Relaxed structures from a DFT study of cyclo[CH(SiCl3)CHCHCHCH] adsorbed on Si-terminated NbSi2(10-12)

They can include metastable forms and reference structures, such as a clean host or a free molecule. Learned potentials proposed many of the starting structures, and made any amorphous part.

A slab (C5Cl3H5Nb27Si61), relaxed in rev-vdW-DF2 with the first 45 atoms held:
101
Lattice="14.3393 0 0 -4.658 10.7008 0 0 0 25" pbc="T T F"
Si 10.837 1.617 6
Si 6.56 2.243 6.037
Si -0.275 5.184 6
Si 9.787 5.81 6.037
Si 2.952 8.751 6
Si -1.325 9.377 6.037
Si 13.782 0.504 6.487
Si 2.67 4.071 6.487
Si 5.897 7.638 6.487
Nb 8.364 0.541 6.881
Si 4.105 1.081 6.863
Nb 11.592 4.108 6.881
Si 7.332 4.648 6.863
Nb 0.479 7.674 6.881
Si 10.559 8.215 6.863
Nb 0.284 2.986 7.313
Nb 3.511 6.553 7.313
Nb 6.738 10.12 7.313
Nb 1.702 0.082 7.744
Nb 4.929 3.648 7.744
Nb 8.156 7.215 7.744
Si 9.119 3.031 7.763
Si -1.993 6.598 7.763
Si 1.234 10.165 7.763
Si 12.238 1.901 8.138
Si 1.126 5.468 8.138
Si 4.353 9.035 8.138
Si 6.803 2.023 8.588
Si 2.526 2.649 8.626
Si 10.03 5.59 8.588
Si 5.753 6.216 8.626
Si -1.082 9.157 8.588
Si 8.981 9.783 8.626
Si 9.748 0.911 9.076
Si -1.364 4.478 9.076
Si 1.863 8.045 9.076
Nb 4.331 0.947 9.47
Si 0.071 1.487 9.451
Nb 7.558 4.514 9.47
Si 3.298 5.054 9.451
Nb 10.785 8.081 9.47
Si 6.525 8.621 9.451
Nb 10.589 3.393 9.901
Nb -0.523 6.96 9.901
Nb 2.704 10.526 9.901
Nb 12 0.493 10.314
Si 5.076 3.409 10.319
Nb 0.891 4.054 10.308
Si 8.307 7.004 10.321
Nb 4.12 7.633 10.321
Si -2.802 10.554 10.328
Si 8.221 2.322 10.699
Si 11.444 5.871 10.709
Si 0.329 9.427 10.708
Si 2.726 2.417 11.243
Si 12.834 3.059 11.175
Si 5.974 5.988 11.198
Si 1.735 6.643 11.198
Si 4.964 10.265 11.217
Si 9.177 9.567 11.261
Si 8.948 4.921 11.666
Si -2.186 8.456 11.706
Si 5.72 1.314 11.761
Nb 0.308 1.377 12.035
Nb 3.528 4.925 12.03
Nb 6.754 8.516 12.037
Si 10.442 1.902 12.21
Si -0.656 5.444 12.199
Si 2.555 9.057 12.207
Nb 3.351 0.198 12.426
Nb 6.575 3.791 12.384
Nb 9.8 7.342 12.407
Nb 0.063 7.98 12.839
Nb 7.979 0.958 12.873
Nb 11.192 4.449 12.866
Si 4.514 7.16 12.946
Si 12.259 0.223 12.954
Si 1.161 3.739 12.95
Si 4.167 2.639 13.218
Si 7.404 6.201 13.202
Si -3.674 9.779 13.207
Si 4.712 9.423 13.549
Si 12.823 2.605 13.57
Si 8.905 3.405 13.553
Si 1.594 6.058 13.572
Si -2.213 6.844 13.584
Si 0.96 10.284 13.672
H 2.574 8.405 15.102
C 8.754 0.616 15.337
C 7.424 0.97 15.371
H 9.592 1.307 15.444
C 4.272 9.818 15.387
C 1.862 10.481 15.429
H 7.053 1.987 15.495
C 2.835 9.295 15.708
H 5.055 9.486 16.09
H 1.055 10.594 16.174
Si 2.689 8.674 17.462
Cl 3.967 7.086 17.712
Cl 0.765 8.051 17.803
Cl 3.169 10.144 18.811

A slab (C5Cl3H5Nb27Si61), relaxed in rev-vdW-DF2 with the first 45 atoms held:
101
Lattice="14.3393 0 0 -4.658 10.7008 0 0 0 25" pbc="T T F"
Si 10.837 1.617 6
Si 6.56 2.243 6.037
Si -0.275 5.184 6
Si 9.787 5.81 6.037
Si 2.952 8.751 6
Si -1.325 9.377 6.037
Si 13.782 0.504 6.487
Si 2.67 4.071 6.487
Si 5.897 7.638 6.487
Nb 8.364 0.541 6.881
Si 4.105 1.081 6.863
Nb 11.592 4.108 6.881
Si 7.332 4.648 6.863
Nb 0.479 7.674 6.881
Si 10.559 8.215 6.863
Nb 0.284 2.986 7.313
Nb 3.511 6.553 7.313
Nb 6.738 10.12 7.313
Nb 1.702 0.082 7.744
Nb 4.929 3.648 7.744
Nb 8.156 7.215 7.744
Si 9.119 3.031 7.763
Si -1.993 6.598 7.763
Si 1.234 10.165 7.763
Si 12.238 1.901 8.138
Si 1.126 5.468 8.138
Si 4.353 9.035 8.138
Si 6.803 2.023 8.588
Si 2.526 2.649 8.626
Si 10.03 5.59 8.588
Si 5.753 6.216 8.626
Si -1.082 9.157 8.588
Si 8.981 9.783 8.626
Si 9.748 0.911 9.076
Si -1.364 4.478 9.076
Si 1.863 8.045 9.076
Nb 4.331 0.947 9.47
Si 0.071 1.487 9.451
Nb 7.558 4.514 9.47
Si 3.298 5.054 9.451
Nb 10.785 8.081 9.47
Si 6.525 8.621 9.451
Nb 10.589 3.393 9.901
Nb -0.523 6.96 9.901
Nb 2.704 10.526 9.901
Nb 12.015 0.49 10.308
Si 5.088 3.426 10.315
Nb 0.898 4.053 10.297
Si 8.32 6.994 10.332
Nb 4.118 7.628 10.304
Si -2.79 10.576 10.311
Si 8.22 2.303 10.705
Si 11.437 5.866 10.702
Si 0.346 9.438 10.696
Si 2.734 2.44 11.242
Si 12.83 3.066 11.167
Si 5.938 5.985 11.215
Si 1.73 6.624 11.168
Si 4.948 10.208 11.18
Si 9.165 9.546 11.327
Si 5.721 1.335 11.707
Si 8.922 4.892 11.715
Si -2.215 8.466 11.817
Nb 0.314 1.42 12.004
Nb 3.538 4.945 12.035
Nb 6.74 8.515 12.034
Si 10.453 1.882 12.204
Si -0.614 5.452 12.216
Si 2.588 9.034 12.205
Nb 3.389 0.211 12.369
Nb 6.583 3.765 12.397
Nb 9.781 7.294 12.459
Nb 11.189 4.432 12.823
Nb 0.12 8.037 12.822
Si 12.261 0.24 12.941
Nb 7.97 0.89 12.865
Si 1.163 3.804 12.944
Si 4.377 7.362 12.94
Si 4.191 2.634 13.205
Si 7.332 6.194 13.181
Si -3.636 9.945 13.22
Si 12.84 2.624 13.567
Si 8.932 3.278 13.594
Si 1.734 6.19 13.569
Si -2.154 6.78 13.602
Si 4.896 9.716 13.577
Si 1.047 10.423 13.59
C 9.472 8.217 15.02
H 8.388 8.316 14.993
C -3.944 9.403 15.049
C 10.154 7.051 15.231
H -1.731 9.297 15.218
H 9.702 6.069 15.373
C -2.706 7.31 15.394
H -4.361 10.268 15.59
C -2.635 8.835 15.665
H -2.21 6.676 16.145
Si -2.49 9.252 17.485
Cl 2.264 0.593 17.687
Cl -0.769 8.418 18.232
Cl 10.249 8.553 18.561

A slab (C5Cl3H5Nb27Si61), relaxed in rev-vdW-DF2 with the first 45 atoms held:
101
Lattice="14.3393 0 0 -4.658 10.7008 0 0 0 25" pbc="T T F"
Si 10.837 1.617 6
Si 6.56 2.243 6.037
Si -0.275 5.184 6
Si 9.787 5.81 6.037
Si 2.952 8.751 6
Si -1.325 9.377 6.037
Si 13.782 0.504 6.487
Si 2.67 4.071 6.487
Si 5.897 7.638 6.487
Nb 8.364 0.541 6.881
Si 4.105 1.081 6.863
Nb 11.592 4.108 6.881
Si 7.332 4.648 6.863
Nb 0.479 7.674 6.881
Si 10.559 8.215 6.863
Nb 0.284 2.986 7.313
Nb 3.511 6.553 7.313
Nb 6.738 10.12 7.313
Nb 1.702 0.082 7.744
Nb 4.929 3.648 7.744
Nb 8.156 7.215 7.744
Si 9.119 3.031 7.763
Si -1.993 6.598 7.763
Si 1.234 10.165 7.763
Si 12.238 1.901 8.138
Si 1.126 5.468 8.138
Si 4.353 9.035 8.138
Si 6.803 2.023 8.588
Si 2.526 2.649 8.626
Si 10.03 5.59 8.588
Si 5.753 6.216 8.626
Si -1.082 9.157 8.588
Si 8.981 9.783 8.626
Si 9.748 0.911 9.076
Si -1.364 4.478 9.076
Si 1.863 8.045 9.076
Nb 4.331 0.947 9.47
Si 0.071 1.487 9.451
Nb 7.558 4.514 9.47
Si 3.298 5.054 9.451
Nb 10.785 8.081 9.47
Si 6.525 8.621 9.451
Nb 10.589 3.393 9.901
Nb -0.523 6.96 9.901
Nb 2.704 10.526 9.901
Nb 12.009 0.494 10.305
Si 5.088 3.429 10.317
Nb 0.897 4.057 10.304
Si 8.298 6.983 10.308
Nb 4.118 7.627 10.306
Si -2.782 10.585 10.314
Si 8.22 2.305 10.708
Si 11.452 5.858 10.692
Si 0.344 9.441 10.708
Si 2.736 2.439 11.249
Si 12.832 3.065 11.173
Si 1.725 6.631 11.173
Si 4.954 10.201 11.177
Si 5.946 5.997 11.251
Si 9.156 9.563 11.271
Si 5.717 1.338 11.71
Si 8.922 4.884 11.705
Si -2.194 8.474 11.816
Nb 0.314 1.41 12.008
Nb 3.539 4.949 12.035
Nb 6.764 8.515 12.037
Si 10.458 1.882 12.214
Si -0.633 5.473 12.233
Si 2.586 9.033 12.2
Nb 9.796 7.305 12.342
Nb 3.379 0.212 12.388
Nb 6.579 3.772 12.403
Nb 11.183 4.428 12.82
Nb 0.115 8.037 12.841
Si 12.282 0.227 12.942
Nb 7.975 0.886 12.861
Si 4.375 7.362 12.944
Si 1.154 3.793 12.951
Si 4.195 2.64 13.211
Si 7.423 6.21 13.197
Si -3.713 9.892 13.219
Si 12.818 2.609 13.571
Si 8.925 3.293 13.599
Si 1.714 6.166 13.566
Si -2.233 6.77 13.604
Si 4.921 9.725 13.574
Si 1.06 10.432 13.586
H 9.666 7.412 14.772
C -3.848 9.473 15.142
C -2.54 7.434 15.454
C 10.339 7.967 15.475
H 9.694 10.119 15.545
C -2.47 9.78 15.631
H 2.563 0.095 15.764
C -1.745 8.647 15.787
H -2.355 6.565 16.106
H -0.697 8.606 16.089
Cl 7.527 8.422 16.896
Si 9.425 7.653 17.091
Cl 9.301 5.624 17.369
Cl 10.323 8.504 18.723

A slab (C5Cl3H5Nb27Si61), relaxed in rev-vdW-DF2 with the first 45 atoms held:
101
Lattice="14.3393 0 0 -4.658 10.7008 0 0 0 25" pbc="T T F"
Si 10.837 1.617 6
Si 6.56 2.243 6.037
Si -0.275 5.184 6
Si 9.787 5.81 6.037
Si 2.952 8.751 6
Si -1.325 9.377 6.037
Si 13.782 0.504 6.487
Si 2.67 4.071 6.487
Si 5.897 7.638 6.487
Nb 8.364 0.541 6.881
Si 4.105 1.081 6.863
Nb 11.592 4.108 6.881
Si 7.332 4.648 6.863
Nb 0.479 7.674 6.881
Si 10.559 8.215 6.863
Nb 0.284 2.986 7.313
Nb 3.511 6.553 7.313
Nb 6.738 10.12 7.313
Nb 1.702 0.082 7.744
Nb 4.929 3.648 7.744
Nb 8.156 7.215 7.744
Si 9.119 3.031 7.763
Si -1.993 6.598 7.763
Si 1.234 10.165 7.763
Si 12.238 1.901 8.138
Si 1.126 5.468 8.138
Si 4.353 9.035 8.138
Si 6.803 2.023 8.588
Si 2.526 2.649 8.626
Si 10.03 5.59 8.588
Si 5.753 6.216 8.626
Si -1.082 9.157 8.588
Si 8.981 9.783 8.626
Si 9.748 0.911 9.076
Si -1.364 4.478 9.076
Si 1.863 8.045 9.076
Nb 4.331 0.947 9.47
Si 0.071 1.487 9.451
Nb 7.558 4.514 9.47
Si 3.298 5.054 9.451
Nb 10.785 8.081 9.47
Si 6.525 8.621 9.451
Nb 10.589 3.393 9.901
Nb -0.523 6.96 9.901
Nb 2.704 10.526 9.901
Nb 12 0.497 10.305
Si 5.087 3.449 10.311
Nb 0.906 4.056 10.31
Si 8.314 6.992 10.316
Nb 4.124 7.621 10.298
Si -2.797 10.562 10.32
Si 8.235 2.301 10.694
Si 11.45 5.87 10.706
Si 0.326 9.434 10.707
Si 12.832 3.075 11.179
Si 5.951 6.007 11.245
Si 1.723 6.623 11.173
Si 9.154 9.546 11.202
Si 4.953 10.193 11.165
Si 2.726 2.422 11.365
Si 5.691 1.333 11.735
Si 8.956 4.9 11.702
Si -2.191 8.453 11.714
Nb 0.286 1.381 12.025
Nb 3.546 4.963 12.035
Nb 6.759 8.514 12.037
Si 10.466 1.902 12.204
Si -0.66 5.463 12.217
Si 2.596 9.04 12.244
Nb 3.299 0.154 12.436
Nb 6.624 3.781 12.358
Nb 9.81 7.331 12.397
Nb 7.995 0.906 12.827
Nb 0.079 8.02 12.842
Si 12.264 0.231 12.941
Si 1.125 3.821 12.944
Nb 11.198 4.458 12.864
Si 4.378 7.372 12.941
Si 7.429 6.206 13.191
Si -3.802 9.759 13.161
Si 4.373 2.748 13.265
Si 12.785 2.585 13.578
Si 8.926 3.292 13.596
Si 1.737 6.217 13.58
Si -2.179 6.859 13.608
Si 4.956 9.766 13.563
Si 0.989 10.455 13.565
H 2.004 1.585 14.786
C 2.965 1.115 14.999
C 4.268 1.874 14.998
C 5.303 0.726 15.252
C -1.545 10.547 15.478
H -2.352 9.827 15.622
H 6.212 1.071 15.763
H 4.303 2.639 15.797
H 0.223 9.317 15.861
C -0.162 10.345 16.02
Si -0.126 10.527 17.897
Cl 3.828 1.645 18.534
Cl 1.815 10.313 18.523
Cl -1.274 9.047 18.733
